Relaxed structures from a DFT study of the reaction C4H10O3P* + H2 → BuPO3H2 + H* at a full inhibitor layer of butylphosphonic acid (bound by BuPO3H2 + OH* → PC4H10O3* + H2O; 5.6 per nm²) on Cu2O(100) with 5.6 bridging OH per nm² (a model of copper's native oxide)

They can include metastable forms and reference structures, such as a clean host or a free molecule. Learned potentials proposed many of the starting structures, and made any amorphous part.

A slab (C32Cu64H90O56P8), relaxed in r2SCAN+rVV10 with the first 56 atoms held:
250
Lattice="11.9648 0 0 0 11.9648 0 0 0 32.5" pbc="T T F"
H 2.984 0.804 6.008
H 8.967 0.816 6.012
H 5.975 3.802 6.002
H 11.955 3.81 6.005
H 2.991 6.791 6.003
H 8.97 6.787 6
H 5.982 9.79 6.003
H 11.963 9.783 6.015
O 5.976 2.989 6.521
O 11.957 2.994 6.521
O 2.989 5.976 6.522
O 8.971 5.975 6.521
O 5.98 8.975 6.521
O 11.962 8.967 6.53
O 2.984 11.954 6.526
O 8.966 11.963 6.525
Cu 1.565 0.014 7.71
Cu 4.402 0.014 7.711
Cu 7.549 0.019 7.711
Cu 10.384 0.017 7.71
Cu 1.411 3.013 7.706
Cu 4.558 3.011 7.706
Cu 7.394 3.013 7.707
Cu 10.54 3.014 7.707
Cu 1.57 6.001 7.707
Cu 4.406 5.999 7.708
Cu 7.552 5.999 7.706
Cu 10.388 6.001 7.708
Cu 1.416 8.988 7.714
Cu 4.563 8.997 7.707
Cu 7.397 8.995 7.708
Cu 10.542 8.988 7.713
O 5.975 0.001 8.656
O 2.984 2.989 8.651
O 8.967 2.991 8.653
O 5.98 5.982 8.652
O 11.962 5.983 8.652
O 2.992 8.972 8.655
O 8.968 8.971 8.656
O 11.957 11.963 8.655
Cu 2.983 1.487 9.713
Cu 5.978 1.505 9.71
Cu 8.969 1.488 9.714
Cu 11.959 1.503 9.708
Cu 2.985 4.491 9.708
Cu 5.98 4.481 9.716
Cu 8.97 4.493 9.71
Cu 11.96 4.482 9.714
Cu 2.989 7.469 9.715
Cu 5.978 7.486 9.708
Cu 8.969 7.469 9.718
Cu 11.961 7.485 9.71
Cu 2.986 10.476 9.71
Cu 5.977 10.463 9.717
Cu 8.969 10.476 9.71
Cu 11.958 10.46 9.715
O 0.002 2.989 10.787
O 5.97 2.992 10.791
O 2.951 5.975 10.791
O 8.98 5.977 10.791
O 5.996 8.972 10.791
O 11.944 8.969 10.791
O 2.966 11.962 10.783
O 9.002 11.962 10.789
Cu 4.488 8.925 11.844
Cu 7.509 8.979 11.845
Cu 7.521 0.016 11.875
Cu 10.502 2.948 11.892
Cu 1.458 2.954 11.908
Cu 4.49 2.988 11.881
Cu 7.444 2.966 11.895
Cu 4.425 5.944 11.892
Cu 7.499 5.918 11.878
Cu 10.428 5.947 11.923
Cu 1.485 5.95 11.908
Cu 1.45 8.931 11.89
Cu 10.496 8.946 11.919
Cu 1.508 11.913 11.897
Cu 10.454 11.924 11.918
Cu 4.437 11.952 11.882
O 5.981 0.054 12.859
O 2.985 2.943 12.915
O 8.979 2.907 12.894
O 5.967 5.914 12.88
O 11.942 5.928 12.949
O 2.981 8.859 12.878
O 8.985 8.927 12.942
O 0.011 11.855 12.935
Cu 6.288 7.573 13.663
Cu 2.904 10.522 13.728
Cu 11.895 1.554 13.787
Cu 5.842 1.66 13.79
Cu 8.915 4.546 13.788
Cu 2.825 4.57 13.825
Cu 2.675 7.235 13.848
Cu 8.928 10.601 13.79
Cu 3.006 1.346 13.898
Cu 8.955 1.342 13.923
Cu 0.008 4.333 13.932
Cu 5.914 4.361 13.924
Cu 9.026 7.311 13.914
Cu 11.815 7.569 13.854
Cu 11.818 10.28 13.949
Cu 6.228 10.479 13.866
H 4.498 7.775 14.794
O 6.413 8.973 14.986
H 4.1 8.321 15.111
O 3 11.839 15.133
O 5.844 2.938 15.223
O 11.961 2.878 15.187
O 8.98 5.853 15.195
O 8.896 11.898 15.234
O 2.796 5.858 15.259
O 11.703 8.881 15.29
O 2.47 2.776 15.712
O 8.325 2.815 15.651
O 5.304 5.795 15.672
O 2.199 8.898 15.695
O 5.474 11.742 15.695
O 11.364 11.801 15.693
O 11.441 5.768 15.768
O 8.727 8.653 15.865
P 7.258 8.658 16.247
P 1.073 2.673 16.3
P 6.955 2.744 16.303
H 9.214 3.574 16.345
P 10.035 5.631 16.325
P 3.932 5.707 16.32
H 6.189 6.645 16.265
P 4.066 11.617 16.251
P 9.989 11.751 16.341
H 0.265 0.611 16.367
H 6.252 0.648 16.408
H 3.27 3.618 16.445
P 0.853 8.753 16.376
H 3.111 9.614 16.355
H 0.242 6.637 16.487
H 9.39 9.609 16.503
O 6.823 7.287 16.815
O 0.848 1.283 16.942
O 9.814 4.219 16.922
O 3.846 10.205 16.851
O 6.735 1.378 16.997
O 3.751 4.342 17.034
O 0.703 7.38 17.078
O 9.762 10.423 17.09
H 4.155 1.761 17.334
H 10.205 1.951 17.311
H 7.153 4.889 17.306
H 4.106 7.864 17.302
H 7.26 10.783 17.324
H 1.19 4.79 17.375
H 1.076 10.882 17.389
H 10.111 7.706 17.474
C 3.829 0.763 17.635
C 6.794 3.916 17.647
C 6.926 9.783 17.601
C 9.823 0.991 17.657
C 0.856 3.797 17.679
C 9.788 6.703 17.743
C 3.767 6.889 17.655
H 5.84 9.815 17.707
C 0.726 9.91 17.738
H 2.755 0.814 17.815
H 8.752 1.104 17.83
H 5.723 4.013 17.829
H 11.747 3.855 17.86
H 8.711 6.747 17.915
H 2.7 6.972 17.869
H 11.635 10.013 17.985
H 5.626 0.188 18.7
H 2.647 3.198 18.74
H 5.598 6.383 18.69
H 2.573 9.358 18.733
H 11.591 0.428 18.775
H 8.579 3.388 18.752
H 11.581 6.126 18.807
H 8.654 9.186 18.761
C 4.563 0.319 18.904
C 1.586 3.342 18.946
C 7.508 3.489 18.933
C 4.536 6.487 18.917
C 7.584 9.333 18.91
C 10.524 0.567 18.954
C 10.514 6.239 19.007
C 1.516 9.476 18.977
H 7.141 2.506 19.247
H 7.169 8.365 19.215
H 4.178 11.312 19.229
H 1.189 2.374 19.27
H 10.14 5.258 19.318
H 4.185 5.51 19.266
H 1.155 8.501 19.321
H 10.127 11.568 19.287
H 4.703 2.327 19.647
H 4.664 8.503 19.65
H 10.662 2.581 19.697
H 1.739 5.347 19.699
H 7.595 5.49 19.709
H 7.697 11.339 19.659
H 1.687 11.482 19.729
H 10.633 8.238 19.776
C 4.395 1.342 20.022
C 4.358 7.518 20.026
C 7.38 10.353 20.023
C 10.334 1.599 20.06
C 1.436 4.36 20.071
C 7.282 4.497 20.054
C 10.329 7.247 20.137
C 1.369 10.498 20.099
H 6.312 10.442 20.244
H 3.332 1.435 20.27
H 9.267 1.699 20.28
H 0.378 4.45 20.338
H 6.209 4.574 20.257
H 3.294 7.605 20.268
H 9.263 7.329 20.378
H 0.309 10.601 20.354
H 6.258 0.957 21.065
H 0.197 1.167 21.149
H 3.316 3.961 21.079
H 6.213 7.12 21.082
H 9.218 9.961 21.107
H 3.232 10.064 21.126
H 9.099 4.096 21.173
H 0.226 6.874 21.187
C 5.187 1.006 21.277
C 11.087 1.245 21.334
C 2.248 4.012 21.31
C 8.02 4.145 21.338
C 5.142 7.183 21.287
C 8.142 10.011 21.295
C 2.164 10.139 21.347
C 11.117 6.903 21.393
H 4.888 0.038 21.687
H 10.752 0.283 21.734
H 1.954 3.04 21.716
H 7.701 3.172 21.721
H 4.829 6.221 21.701
H 7.833 9.041 21.693
H 10.831 5.923 21.785
H 1.844 9.176 21.753
H 5.033 1.758 22.054
H 10.934 1.999 22.11
H 2.11 4.756 22.097
H 7.834 4.887 22.117
H 4.994 7.942 22.059
H 7.972 10.759 22.073
H 2.035 10.89 22.129
H 10.946 7.639 22.181

A slab (C32Cu64H90O56P8), relaxed in r2SCAN+rVV10 with the first 56 atoms held:
250
Lattice="11.9648 0 0 0 11.9648 0 0 0 32.5" pbc="T T F"
H 2.984 0.804 6.008
H 8.967 0.816 6.012
H 5.975 3.802 6.002
H 11.955 3.81 6.005
H 2.991 6.791 6.003
H 8.97 6.787 6
H 5.982 9.79 6.003
H 11.963 9.783 6.015
O 5.976 2.989 6.521
O 11.957 2.994 6.521
O 2.989 5.976 6.522
O 8.971 5.975 6.521
O 5.98 8.975 6.521
O 11.962 8.967 6.53
O 2.984 11.954 6.526
O 8.966 11.963 6.525
Cu 1.565 0.014 7.71
Cu 4.402 0.014 7.711
Cu 7.549 0.019 7.711
Cu 10.384 0.017 7.71
Cu 1.411 3.013 7.706
Cu 4.558 3.011 7.706
Cu 7.394 3.013 7.707
Cu 10.54 3.014 7.707
Cu 1.57 6.001 7.707
Cu 4.406 5.999 7.708
Cu 7.552 5.999 7.706
Cu 10.388 6.001 7.708
Cu 1.416 8.988 7.714
Cu 4.563 8.997 7.707
Cu 7.397 8.995 7.708
Cu 10.542 8.988 7.713
O 5.975 0.001 8.656
O 2.984 2.989 8.651
O 8.967 2.991 8.653
O 5.98 5.982 8.652
O 11.962 5.983 8.652
O 2.992 8.972 8.655
O 8.968 8.971 8.656
O 11.957 11.963 8.655
Cu 2.983 1.487 9.713
Cu 5.978 1.505 9.71
Cu 8.969 1.488 9.714
Cu 11.959 1.503 9.708
Cu 2.985 4.491 9.708
Cu 5.98 4.481 9.716
Cu 8.97 4.493 9.71
Cu 11.96 4.482 9.714
Cu 2.989 7.469 9.715
Cu 5.978 7.486 9.708
Cu 8.969 7.469 9.718
Cu 11.961 7.485 9.71
Cu 2.986 10.476 9.71
Cu 5.977 10.463 9.717
Cu 8.969 10.476 9.71
Cu 11.958 10.46 9.715
O 3.006 0 10.791
O 6.01 2.99 10.79
O 11.942 2.989 10.781
O 2.978 5.978 10.788
O 8.979 5.977 10.791
O 5.987 8.969 10.788
O 11.926 8.968 10.795
O 8.953 11.961 10.789
Cu 4.52 0.003 11.845
Cu 1.498 11.914 11.843
Cu 7.463 2.949 11.917
Cu 10.484 2.937 11.894
Cu 1.448 2.972 11.88
Cu 4.53 3.002 11.876
Cu 7.512 5.931 11.894
Cu 10.436 5.941 11.912
Cu 1.501 5.972 11.883
Cu 4.451 5.95 11.894
Cu 1.437 8.933 11.893
Cu 4.51 8.903 11.879
Cu 7.435 8.931 11.92
Cu 10.461 8.936 11.912
Cu 7.505 11.932 11.917
Cu 10.423 11.919 11.889
O 8.986 2.877 12.932
O 2.99 3.034 12.86
O 5.987 5.885 12.893
O 11.963 5.925 12.92
O 2.978 8.898 12.882
O 8.948 8.906 12.947
O 11.955 11.84 12.875
O 5.997 11.907 12.942
Cu 11.875 1.537 13.725
Cu 3.308 10.558 13.66
Cu 5.938 1.619 13.786
Cu 8.911 4.537 13.789
Cu 2.854 4.641 13.79
Cu 5.925 7.525 13.785
Cu 11.803 7.553 13.829
Cu 8.836 1.3 13.944
Cu 3.241 1.494 13.867
Cu 0.014 4.326 13.899
Cu 5.959 4.32 13.922
Cu 2.926 7.344 13.924
Cu 8.987 7.314 13.933
Cu 11.637 10.221 13.855
Cu 6.037 10.29 13.913
Cu 8.834 10.547 13.852
H 1.504 10.739 14.782
O 3.426 11.955 14.988
O 0.009 2.851 15.133
H 1.131 11.309 15.088
O 5.903 2.912 15.234
O 2.856 5.921 15.222
O 8.978 5.861 15.189
O 5.994 8.831 15.193
O 11.772 8.838 15.264
O 8.722 11.866 15.282
O 2.484 2.76 15.691
O 8.373 2.825 15.688
O 5.336 5.792 15.651
O 11.451 5.753 15.719
O 2.315 8.776 15.675
O 11.182 11.861 15.688
O 8.455 8.751 15.77
O 5.741 11.629 15.864
P 1.078 2.627 16.247
P 4.272 11.638 16.248
H 0.133 0.619 16.346
P 6.999 2.766 16.339
P 3.965 5.727 16.303
P 10.053 5.654 16.303
H 6.227 6.552 16.343
P 7.048 8.61 16.324
P 0.944 8.688 16.323
H 3.2 9.627 16.269
H 3.262 3.633 16.41
H 9.238 3.596 16.37
P 9.835 11.735 16.37
H 6.407 0.621 16.498
H 0.286 6.599 16.452
H 9.214 9.623 16.492
O 0.865 1.211 16.841
O 3.835 10.269 16.818
O 9.822 4.265 16.946
O 6.83 7.195 16.917
O 3.74 4.362 17
O 0.765 7.324 17.04
O 6.781 1.435 17.084
O 9.671 10.369 17.082
H 4.279 1.8 17.321
H 1.16 4.732 17.336
H 7.209 4.929 17.313
H 4.172 7.872 17.303
H 1.119 10.846 17.302
H 10.078 1.905 17.369
H 10.171 7.771 17.379
H 7.12 10.682 17.475
C 3.945 0.801 17.6
C 0.838 3.733 17.636
C 3.809 6.901 17.646
H 2.859 0.833 17.708
C 9.718 0.938 17.724
C 6.829 3.967 17.658
C 9.835 6.778 17.682
C 6.798 9.678 17.743
C 0.779 9.872 17.657
H 11.729 3.781 17.816
H 5.758 4.077 17.831
H 2.738 7.003 17.827
H 8.762 6.838 17.862
H 5.721 9.722 17.915
H 11.676 9.957 17.869
H 8.663 1.051 17.967
H 11.558 0.385 18.731
H 2.638 3.162 18.698
H 11.624 6.175 18.745
H 2.609 9.365 18.692
H 5.675 0.208 18.76
H 8.599 3.409 18.774
H 5.592 6.369 18.752
H 8.591 9.097 18.807
C 4.604 0.353 18.909
C 1.574 3.29 18.903
C 4.521 6.472 18.932
C 1.547 9.473 18.92
C 10.499 0.505 18.969
C 7.531 3.544 18.954
C 10.563 6.321 18.95
C 7.525 9.215 19.007
H 1.192 2.316 19.229
H 4.152 5.49 19.245
H 4.191 11.35 19.214
H 7.138 2.577 19.285
H 10.164 5.353 19.272
H 7.147 8.236 19.321
H 1.194 8.499 19.273
H 10.136 11.494 19.311
H 1.71 5.298 19.645
H 1.683 11.49 19.646
H 4.713 2.36 19.659
H 10.663 2.511 19.722
H 7.664 5.557 19.698
H 10.718 8.325 19.706
H 4.61 8.473 19.712
H 7.653 11.216 19.769
C 4.398 1.373 20.022
C 1.405 4.313 20.021
C 1.374 10.508 20.026
C 10.346 1.527 20.09
C 7.339 4.573 20.061
C 10.414 7.337 20.076
C 4.295 7.479 20.054
C 7.345 10.228 20.134
H 3.33 1.459 20.244
H 9.285 1.628 20.34
H 0.342 4.402 20.27
H 6.272 4.67 20.281
H 9.356 7.428 20.343
H 3.221 7.558 20.256
H 0.31 10.6 20.268
H 6.28 10.315 20.375
H 6.236 0.982 21.106
H 0.239 1.092 21.126
H 3.271 3.935 21.063
H 9.169 4.148 21.149
H 0.329 6.936 21.083
H 3.228 10.105 21.081
H 6.11 7.074 21.174
H 9.205 9.851 21.183
C 5.16 1.031 21.295
C 11.135 1.169 21.341
C 2.2 3.979 21.276
C 8.094 4.221 21.335
C 11.226 6.986 21.314
C 5.03 7.125 21.338
C 2.156 10.175 21.288
C 8.132 9.885 21.39
H 4.852 0.061 21.692
H 10.812 0.206 21.747
H 1.905 3.01 21.686
H 7.764 3.258 21.733
H 10.932 6.013 21.718
H 4.71 6.151 21.719
H 1.84 9.214 21.704
H 7.843 8.909 21.787
H 4.99 1.779 22.073
H 11.004 1.921 22.122
H 2.043 4.731 22.053
H 7.939 4.974 22.111
H 11.088 7.729 22.103
H 4.845 7.865 22.119
H 2.012 10.936 22.057
H 7.966 10.626 22.175

A slab (C32Cu64H88O56P8), relaxed in r2SCAN+rVV10 with the first 56 atoms held:
248
Lattice="11.9648 0 0 0 11.9648 0 0 0 32.5" pbc="T T F"
H 2.984 0.804 6.008
H 8.967 0.816 6.012
H 5.975 3.802 6.002
H 11.955 3.81 6.005
H 2.991 6.791 6.003
H 8.97 6.787 6
H 5.982 9.79 6.003
H 11.963 9.783 6.015
O 5.976 2.989 6.521
O 11.957 2.994 6.521
O 2.989 5.976 6.522
O 8.971 5.975 6.521
O 5.98 8.975 6.521
O 11.962 8.967 6.53
O 2.984 11.954 6.526
O 8.966 11.963 6.525
Cu 1.565 0.014 7.71
Cu 4.402 0.014 7.711
Cu 7.549 0.019 7.711
Cu 10.384 0.017 7.71
Cu 1.411 3.013 7.706
Cu 4.558 3.011 7.706
Cu 7.394 3.013 7.707
Cu 10.54 3.014 7.707
Cu 1.57 6.001 7.707
Cu 4.406 5.999 7.708
Cu 7.552 5.999 7.706
Cu 10.388 6.001 7.708
Cu 1.416 8.988 7.714
Cu 4.563 8.997 7.707
Cu 7.397 8.995 7.708
Cu 10.542 8.988 7.713
O 5.975 0.001 8.656
O 2.984 2.989 8.651
O 8.967 2.991 8.653
O 5.98 5.982 8.652
O 11.962 5.983 8.652
O 2.992 8.972 8.655
O 8.968 8.971 8.656
O 11.957 11.963 8.655
Cu 2.983 1.487 9.713
Cu 5.978 1.505 9.71
Cu 8.969 1.488 9.714
Cu 11.959 1.503 9.708
Cu 2.985 4.491 9.708
Cu 5.98 4.481 9.716
Cu 8.97 4.493 9.71
Cu 11.96 4.482 9.714
Cu 2.989 7.469 9.715
Cu 5.978 7.486 9.708
Cu 8.969 7.469 9.718
Cu 11.961 7.485 9.71
Cu 2.986 10.476 9.71
Cu 5.977 10.463 9.717
Cu 8.969 10.476 9.71
Cu 11.958 10.46 9.715
O 5.974 2.99 10.79
O 11.955 2.989 10.787
O 2.986 5.977 10.788
O 8.969 5.977 10.791
O 5.974 8.97 10.788
O 11.957 8.97 10.79
O 2.984 11.962 10.789
O 8.969 11.962 10.789
Cu 1.452 2.956 11.902
Cu 4.501 2.962 11.889
Cu 7.436 2.955 11.905
Cu 10.485 2.961 11.889
Cu 4.448 5.946 11.904
Cu 10.431 5.945 11.906
Cu 1.514 5.954 11.885
Cu 7.496 5.954 11.887
Cu 1.454 8.936 11.905
Cu 4.502 8.946 11.886
Cu 7.436 8.937 11.903
Cu 10.485 8.947 11.889
Cu 1.512 11.938 11.887
Cu 4.446 11.93 11.906
Cu 7.496 11.937 11.887
Cu 10.429 11.93 11.907
O 2.984 2.926 12.904
O 8.969 2.925 12.907
O 0 5.919 12.906
O 5.981 5.921 12.905
O 2.987 8.911 12.905
O 8.969 8.909 12.904
O 5.98 11.903 12.905
O 11.963 11.903 12.907
Cu 5.879 1.582 13.787
Cu 11.853 1.583 13.787
Cu 2.874 4.571 13.782
Cu 8.856 4.569 13.788
Cu 5.864 7.568 13.782
Cu 11.848 7.566 13.781
Cu 2.874 10.557 13.782
Cu 8.853 10.555 13.782
Cu 2.949 1.344 13.903
Cu 8.931 1.339 13.9
Cu 5.955 4.338 13.903
Cu 11.929 4.336 13.904
Cu 2.961 7.326 13.901
Cu 8.942 7.325 13.903
Cu 5.948 10.318 13.902
Cu 11.931 10.319 13.904
O 5.895 2.907 15.187
O 11.871 2.907 15.19
O 2.902 5.894 15.184
O 8.881 5.895 15.187
O 5.889 8.889 15.187
O 11.872 8.888 15.187
O 2.896 11.877 15.186
O 8.876 11.876 15.188
O 2.38 2.803 15.693
O 8.367 2.804 15.698
O 5.377 5.8 15.689
O 11.356 5.799 15.69
O 2.382 8.786 15.688
O 8.364 8.788 15.686
O 5.372 11.787 15.69
O 11.353 11.79 15.689
P 0.989 2.718 16.299
P 6.975 2.718 16.299
P 3.986 5.703 16.291
P 9.966 5.706 16.295
P 0.992 8.697 16.293
P 6.974 8.699 16.293
P 3.981 11.687 16.293
P 9.963 11.687 16.292
H 0.216 0.647 16.392
H 6.199 0.646 16.391
H 3.215 3.627 16.38
H 9.197 3.63 16.389
H 0.22 6.623 16.384
H 6.205 6.624 16.384
H 3.216 9.61 16.379
H 9.199 9.609 16.377
O 0.752 1.345 16.974
O 6.735 1.344 16.973
O 3.761 4.323 16.956
O 9.737 4.33 16.967
O 0.76 7.321 16.964
O 6.744 7.323 16.964
O 3.758 10.306 16.958
O 9.744 10.304 16.955
H 4.127 1.853 17.332
H 10.108 1.851 17.334
H 1.153 4.855 17.325
H 7.132 4.853 17.328
H 4.135 7.835 17.326
H 10.122 7.841 17.323
H 1.152 10.831 17.323
H 7.134 10.833 17.324
C 3.784 6.854 17.65
C 9.768 6.862 17.649
C 0.797 9.852 17.649
C 6.78 9.854 17.649
C 3.778 0.87 17.653
C 9.759 0.868 17.654
C 0.798 3.876 17.652
C 6.779 3.873 17.654
H 2.705 0.948 17.832
H 8.686 0.945 17.834
H 5.707 3.956 17.836
H 11.691 3.961 17.834
H 2.711 6.933 17.828
H 8.696 6.945 17.829
H 5.707 9.937 17.829
H 11.69 9.936 17.829
H 5.566 0.304 18.735
H 11.546 0.296 18.735
H 2.586 3.316 18.738
H 8.566 3.306 18.737
H 5.571 6.293 18.737
H 11.555 6.299 18.736
H 2.584 9.289 18.736
H 8.566 9.294 18.738
C 4.5 0.433 18.931
C 10.482 0.431 18.932
C 1.52 3.441 18.932
C 7.501 3.438 18.932
C 4.505 6.419 18.929
C 10.489 6.428 18.929
C 1.517 9.415 18.928
C 7.499 9.416 18.929
H 7.117 8.441 19.249
H 1.137 2.468 19.256
H 7.113 2.467 19.261
H 4.12 5.446 19.255
H 10.103 5.457 19.257
H 1.132 8.442 19.251
H 4.114 11.427 19.258
H 10.092 11.426 19.261
H 4.641 2.442 19.679
H 10.626 2.441 19.674
H 1.647 5.448 19.686
H 7.638 5.447 19.677
H 4.633 8.427 19.68
H 10.621 8.438 19.674
H 1.645 11.422 19.683
H 7.621 11.421 19.69
C 4.321 1.458 20.045
C 10.308 1.457 20.044
C 1.333 4.461 20.049
C 7.323 4.463 20.046
C 4.319 7.441 20.045
C 10.306 7.453 20.042
C 1.33 10.435 20.046
C 7.307 10.433 20.049
H 3.256 1.555 20.277
H 9.244 1.555 20.282
H 0.267 4.551 20.282
H 6.258 4.557 20.283
H 3.253 7.532 20.277
H 9.241 7.545 20.276
H 0.264 10.525 20.278
H 6.24 10.52 20.277
H 6.165 1.047 21.114
H 0.193 1.053 21.105
H 3.181 4.056 21.114
H 9.173 4.057 21.107
H 6.165 7.04 21.113
H 0.189 7.052 21.109
H 3.176 10.028 21.113
H 9.15 10.025 21.121
C 5.091 1.109 21.31
C 11.085 1.111 21.307
C 2.107 4.113 21.313
C 8.1 4.119 21.309
C 5.091 7.095 21.31
C 11.08 7.11 21.307
C 2.102 10.087 21.311
C 8.075 10.082 21.315
H 4.775 0.141 21.71
H 10.773 0.143 21.709
H 1.795 3.143 21.711
H 7.786 3.153 21.714
H 4.78 6.126 21.709
H 10.768 6.142 21.71
H 1.788 9.119 21.711
H 7.762 9.112 21.71
H 4.935 1.858 22.089
H 10.931 1.861 22.086
H 1.95 4.86 22.093
H 7.948 4.872 22.085
H 4.931 7.843 22.09
H 10.922 7.861 22.085
H 1.946 10.836 22.09
H 7.914 10.828 22.096

A slab (C28Cu64H79O53P7), relaxed in r2SCAN+rVV10 with the first 56 atoms held:
231
Lattice="11.9648 0 0 0 11.9648 0 0 0 32.5" pbc="T T F"
H 2.984 0.804 6.008
H 8.967 0.816 6.012
H 5.975 3.802 6.002
H 11.955 3.81 6.005
H 2.991 6.791 6.003
H 8.97 6.787 6
H 5.982 9.79 6.003
H 11.963 9.783 6.015
O 5.976 2.989 6.521
O 11.957 2.994 6.521
O 2.989 5.976 6.522
O 8.971 5.975 6.521
O 5.98 8.975 6.521
O 11.962 8.967 6.53
O 2.984 11.954 6.526
O 8.966 11.963 6.525
Cu 1.565 0.014 7.71
Cu 4.402 0.014 7.711
Cu 7.549 0.019 7.711
Cu 10.384 0.017 7.71
Cu 1.411 3.013 7.706
Cu 4.558 3.011 7.706
Cu 7.394 3.013 7.707
Cu 10.54 3.014 7.707
Cu 1.57 6.001 7.707
Cu 4.406 5.999 7.708
Cu 7.552 5.999 7.706
Cu 10.388 6.001 7.708
Cu 1.416 8.988 7.714
Cu 4.563 8.997 7.707
Cu 7.397 8.995 7.708
Cu 10.542 8.988 7.713
O 5.975 0.001 8.656
O 2.984 2.989 8.651
O 8.967 2.991 8.653
O 5.98 5.982 8.652
O 11.962 5.983 8.652
O 2.992 8.972 8.655
O 8.968 8.971 8.656
O 11.957 11.963 8.655
Cu 2.983 1.487 9.713
Cu 5.978 1.505 9.71
Cu 8.969 1.488 9.714
Cu 11.959 1.503 9.708
Cu 2.985 4.491 9.708
Cu 5.98 4.481 9.716
Cu 8.97 4.493 9.71
Cu 11.96 4.482 9.714
Cu 2.989 7.469 9.715
Cu 5.978 7.486 9.708
Cu 8.969 7.469 9.718
Cu 11.961 7.485 9.71
Cu 2.986 10.476 9.71
Cu 5.977 10.463 9.717
Cu 8.969 10.476 9.71
Cu 11.958 10.46 9.715
O 5.991 2.992 10.803
O 11.945 2.991 10.798
O 3.028 5.975 10.785
O 8.935 5.978 10.791
O 6.011 8.968 10.788
O 11.958 8.969 10.79
O 2.917 11.962 10.778
O 8.989 11.962 10.78
Cu 7.469 11.946 11.822
Cu 4.513 2.946 11.903
Cu 7.464 2.937 11.922
Cu 1.453 2.958 11.908
Cu 10.457 2.958 11.889
Cu 4.482 5.934 11.912
Cu 1.538 5.951 11.853
Cu 7.481 5.954 11.914
Cu 10.416 5.952 11.875
Cu 1.482 8.92 11.866
Cu 4.529 8.942 11.87
Cu 7.484 8.986 11.898
Cu 10.465 8.975 11.861
Cu 4.383 11.938 11.877
Cu 1.487 11.957 11.927
Cu 10.47 11.95 11.877
O 0.006 5.924 12.844
O 5.937 11.94 12.827
O 2.985 2.897 12.925
O 3.006 8.899 12.878
O 8.993 8.998 12.933
O 11.953 0.002 12.977
O 8.978 2.872 12.968
O 5.983 5.912 12.959
Cu 11.787 7.545 13.729
Cu 8.956 1.162 13.838
Cu 6.011 1.562 13.788
Cu 11.782 1.668 13.774
Cu 8.887 4.542 13.799
Cu 2.912 4.559 13.75
Cu 5.985 7.58 13.791
Cu 11.835 10.34 13.826
Cu 2.848 10.545 13.753
Cu 8.946 10.674 13.841
Cu 2.885 1.313 13.914
Cu 11.881 4.382 13.875
Cu 2.996 7.33 13.885
Cu 6.044 10.394 13.851
Cu 6.11 4.345 13.978
Cu 8.954 7.422 13.955
H 9.004 11.891 14.814
O 2.96 5.882 15.134
O 11.759 8.913 15.057
O 6.077 8.975 15.099
O 6.154 2.854 15.184
O 11.732 2.995 15.177
O 8.908 5.907 15.159
O 2.829 11.84 15.191
O 2.263 8.874 15.634
O 11.369 5.866 15.728
O 8.583 8.894 15.652
O 5.308 11.843 15.661
O 8.609 2.576 15.82
O 5.441 5.764 15.758
O 2.199 2.618 15.856
P 0.859 8.817 16.199
P 7.191 8.826 16.203
P 7.179 2.575 16.331
P 0.776 2.711 16.322
P 4.022 5.678 16.265
P 9.962 5.732 16.3
P 3.935 11.669 16.276
H 6.201 0.604 16.404
H 3.135 3.624 16.422
H 9.325 3.561 16.395
H 0.151 6.741 16.425
H 6.323 6.781 16.4
H 3.173 9.616 16.37
H 11.338 1.105 16.672
O 0.29 1.304 16.912
O 3.739 4.286 16.916
O 6.846 7.478 16.929
O 3.774 10.267 16.925
H 0.906 11.059 16.948
O 6.845 1.207 16.973
O 9.75 4.354 16.961
O 0.64 7.505 16.985
H 7.289 11 17.101
H 4.119 7.83 17.195
H 4.05 1.819 17.343
H 7.249 4.732 17.345
H 1.036 4.814 17.341
H 9.989 7.863 17.347
C 0.518 10.128 17.366
H 11.39 10.224 17.408
C 6.991 10.033 17.503
C 3.769 6.866 17.575
C 3.704 0.831 17.652
C 6.919 3.742 17.665
C 0.665 3.85 17.697
C 9.717 6.858 17.672
H 2.629 0.906 17.83
H 5.836 3.795 17.806
H 2.696 6.958 17.754
H 5.932 10.078 17.764
H 11.576 3.977 17.934
H 8.644 6.872 17.863
H 8.898 9.7 18.456
H 5.57 6.303 18.636
H 5.494 0.271 18.722
H 2.492 3.234 18.691
H 2.172 9.716 18.695
C 7.839 9.714 18.735
H 8.679 3.154 18.783
H 11.544 6.402 18.751
C 1.09 9.869 18.762
C 4.428 0.386 18.926
C 1.444 3.404 18.937
C 10.47 6.445 18.94
C 4.522 6.514 18.861
C 7.611 3.314 18.961
H 7.599 8.713 19.106
H 10.156 5.44 19.241
H 0.666 8.941 19.161
H 4.055 11.371 19.243
H 7.199 2.355 19.293
H 1.04 2.455 19.308
H 4.102 5.602 19.299
H 1.224 11.942 19.311
H 4.812 8.574 19.386
H 7.799 11.738 19.454
H 1.69 5.423 19.624
H 4.568 2.384 19.699
H 7.785 5.326 19.693
C 0.805 11.017 19.722
H 10.445 8.435 19.751
C 7.616 10.731 19.848
H 11.687 11.179 19.782
C 4.46 7.655 19.871
C 1.352 4.462 20.033
C 4.246 1.397 20.052
C 7.441 4.352 20.063
C 10.211 7.417 20.085
H 6.56 10.706 20.139
H 3.416 7.84 20.151
H 3.18 1.49 20.284
H 6.374 4.474 20.285
H 0.302 4.606 20.305
H 9.141 7.421 20.323
H 6.344 7.221 20.847
H 9.548 10.529 20.823
H 3.224 4.02 21.041
H 6.089 0.994 21.123
H 9.268 3.888 21.132
H 0.125 7.125 21.129
C 5.295 7.376 21.114
C 8.485 10.485 21.074
H 2.456 10.612 21.064
C 1.373 10.758 21.11
C 5.014 1.03 21.314
C 8.197 3.985 21.331
C 2.162 4.122 21.275
C 11.016 7.095 21.335
H 8.288 9.499 21.503
H 0.937 9.857 21.549
H 4.95 6.474 21.626
H 4.713 0.046 21.685
H 7.85 3.029 21.732
H 1.83 3.178 21.716
H 10.781 6.096 21.711
H 5.25 8.202 21.826
H 1.176 11.589 21.79
H 8.295 11.23 21.85
H 2.059 4.899 22.036
H 4.839 1.755 22.111
H 8.069 4.739 22.11
H 10.809 7.809 22.135
